Relaxed structures from a DFT study of B on Al's site at the intrinsic stacking fault on (111) in AlP (F-43m)

They can include metastable forms, forms that only their symmetry keeps from distorting, and reference structures, such as a clean host or a free molecule. Many lattices were held, and may come from another functional. Learned potentials proposed many of the starting structures, and made any amorphous part.

A periodic cell with the fault and a point defect at one site (95 Al, 1 B and 96 P atoms), relaxed in r2SCAN:
192
Lattice="11.6084 -6.7021 0 0 13.4042 0 0 0 25.2968" pbc="T T T"
P 0 0.001 2.064
P 5.806 -3.351 2.354
P 9.674 -3.353 2.353
P 3.867 0.002 2.353
P 7.739 0.001 2.352
P 1.934 3.349 2.353
P 5.802 3.351 2.354
P 9.675 3.354 2.353
P 0 6.705 2.354
P 3.869 6.703 2.352
P 7.741 6.703 2.353
P 1.933 10.056 2.353
Al 7.741 -4.468 3.142
Al 1.897 -1.094 3.066
Al 5.803 -1.117 3.139
Al 9.675 -1.117 3.139
Al 0 2.191 3.066
Al 3.868 2.234 3.142
Al 7.739 2.236 3.139
Al 1.934 5.585 3.139
Al 5.805 5.585 3.139
Al 9.711 5.608 3.066
Al 0 8.939 3.142
Al 3.869 8.938 3.139
P 7.739 -4.467 5.512
P 1.912 -1.103 5.456
P 5.801 -1.113 5.508
P 9.673 -1.12 5.508
P 0 2.208 5.456
P 3.869 2.235 5.512
P 7.743 2.236 5.508
P 1.936 5.582 5.508
P 5.807 5.589 5.509
P 9.697 5.599 5.456
P 0 8.937 5.512
P 3.865 8.938 5.508
Al 9.679 -5.587 6.287
Al 3.851 -2.222 6.273
Al 7.735 -2.233 6.3
Al 1.929 1.115 6.287
Al 5.806 1.121 6.3
Al 9.676 1.115 6.3
Al 0 4.447 6.273
Al 3.873 4.469 6.3
Al 7.758 4.48 6.273
Al 1.933 7.817 6.3
Al 5.802 7.823 6.3
Al 0 11.177 6.287
P 9.676 -5.586 8.661
P 3.86 -2.228 8.652
P 7.737 -2.233 8.671
P 1.932 1.117 8.661
P 5.805 1.119 8.671
P 9.674 1.116 8.67
P 0 4.458 8.652
P 3.871 4.469 8.671
P 7.748 4.474 8.652
P 1.934 7.819 8.671
P 5.803 7.821 8.671
P 0 11.174 8.661
Al 9.674 -3.353 9.463
Al 5.796 -3.346 9.459
Al 0 0.001 9.464
Al 3.867 0.002 9.463
Al 7.739 0.001 9.467
Al 1.934 3.35 9.463
Al 5.812 3.356 9.459
Al 9.675 3.353 9.463
Al 0 6.694 9.459
Al 3.869 6.703 9.467
Al 7.741 6.704 9.463
Al 1.933 10.056 9.463
P 9.675 -3.35 11.843
P 5.801 -3.348 11.84
P 0 0.001 11.844
P 3.869 0 11.843
P 7.739 0.001 11.846
P 1.934 3.352 11.843
P 5.807 3.354 11.84
P 9.673 3.353 11.843
P 0 6.699 11.84
P 3.869 6.703 11.846
P 7.739 6.702 11.843
P 1.935 10.055 11.843
Al 9.673 -5.584 12.64
Al 3.869 -2.233 12.646
Al 7.738 -2.235 12.639
Al 1.935 1.118 12.64
Al 5.803 1.12 12.639
Al 9.675 1.117 12.639
Al 0 4.469 12.646
Al 3.871 4.467 12.639
Al 7.739 4.469 12.646
Al 1.933 7.82 12.639
Al 5.805 7.822 12.639
Al 0 11.171 12.64
P 9.673 -5.584 15.02
P 3.873 -2.235 15.028
P 7.739 -2.235 15.019
P 1.935 1.118 15.02
P 5.803 1.118 15.019
P 9.675 1.119 15.019
P 0 4.473 15.028
P 3.869 4.467 15.019
P 7.735 4.467 15.028
P 1.934 7.821 15.019
P 5.805 7.82 15.019
P 0 11.17 15.02
Al 5.81 -3.354 15.821
Al 9.673 -3.35 15.814
Al 0 0.001 15.808
Al 3.87 0.001 15.814
Al 7.739 0.001 15.807
Al 5.798 3.348 15.821
Al 1.935 3.352 15.814
Al 9.674 3.351 15.814
Al 0 6.71 15.821
Al 3.869 6.703 15.807
Al 7.738 6.703 15.814
Al 1.934 10.053 15.814
P 5.819 -3.359 18.198
P 9.675 -3.348 18.188
P 0 0.001 18.18
P 3.871 -0.001 18.188
P 7.739 0.001 18.178
P 5.789 3.343 18.198
P 1.934 3.354 18.188
P 9.671 3.352 18.188
P 0 6.72 18.198
P 3.869 6.703 18.178
P 7.738 6.701 18.188
P 1.937 10.054 18.188
Al 7.756 -4.478 19.003
Al 1.933 -1.116 18.973
Al 5.808 -1.12 18.975
Al 9.675 -1.111 18.975
Al 0 2.233 18.973
Al 3.852 2.225 19.004
Al 7.734 2.233 18.975
Al 1.934 5.591 18.975
Al 5.8 5.582 18.975
Al 9.675 5.587 18.973
Al 3.874 8.935 18.975
Al 0 8.957 19.003
P 1.936 -1.117 21.344
P 5.812 -1.123 21.346
P 9.675 -1.106 21.346
P 0 2.236 21.344
P 7.729 2.231 21.346
P 1.933 5.596 21.346
P 5.796 5.579 21.346
P 9.672 5.585 21.344
P 3.879 8.933 21.346
P 7.777 -4.489 21.388
P 3.831 2.213 21.388
P 0 8.981 21.388
Al 3.872 -2.235 22.128
Al 7.75 -2.241 22.138
Al 5.792 1.112 22.138
Al 9.675 1.131 22.138
Al 0 4.472 22.128
Al 3.859 4.461 22.138
Al 7.736 4.467 22.128
Al 1.934 7.833 22.138
Al 5.816 7.814 22.138
Al 9.725 -5.614 22.196
Al 1.884 1.088 22.196
Al 0 11.23 22.196
P 7.778 -2.264 24.506
P 3.877 -2.238 24.496
P 5.758 1.1 24.506
P 9.681 1.166 24.506
P 3.831 4.438 24.506
P 0 4.478 24.496
P 7.731 4.464 24.496
P 5.85 7.802 24.506
P 1.927 7.869 24.506
P 9.91 -5.721 24.594
P 1.699 0.982 24.594
P 0 11.444 24.594
Al 5.817 -3.358 25.282
Al 9.723 -3.417 25.287
B 0.001 0.001 25.287
Al 3.787 -0.009 25.287
Al 7.739 0.001 25.281
Al 1.885 3.286 25.287
Al 5.791 3.344 25.282
Al 9.706 3.428 25.287
Al 0 6.718 25.282
Al 3.869 6.703 25.281
Al 7.821 6.693 25.287
Al 1.902 10.13 25.287
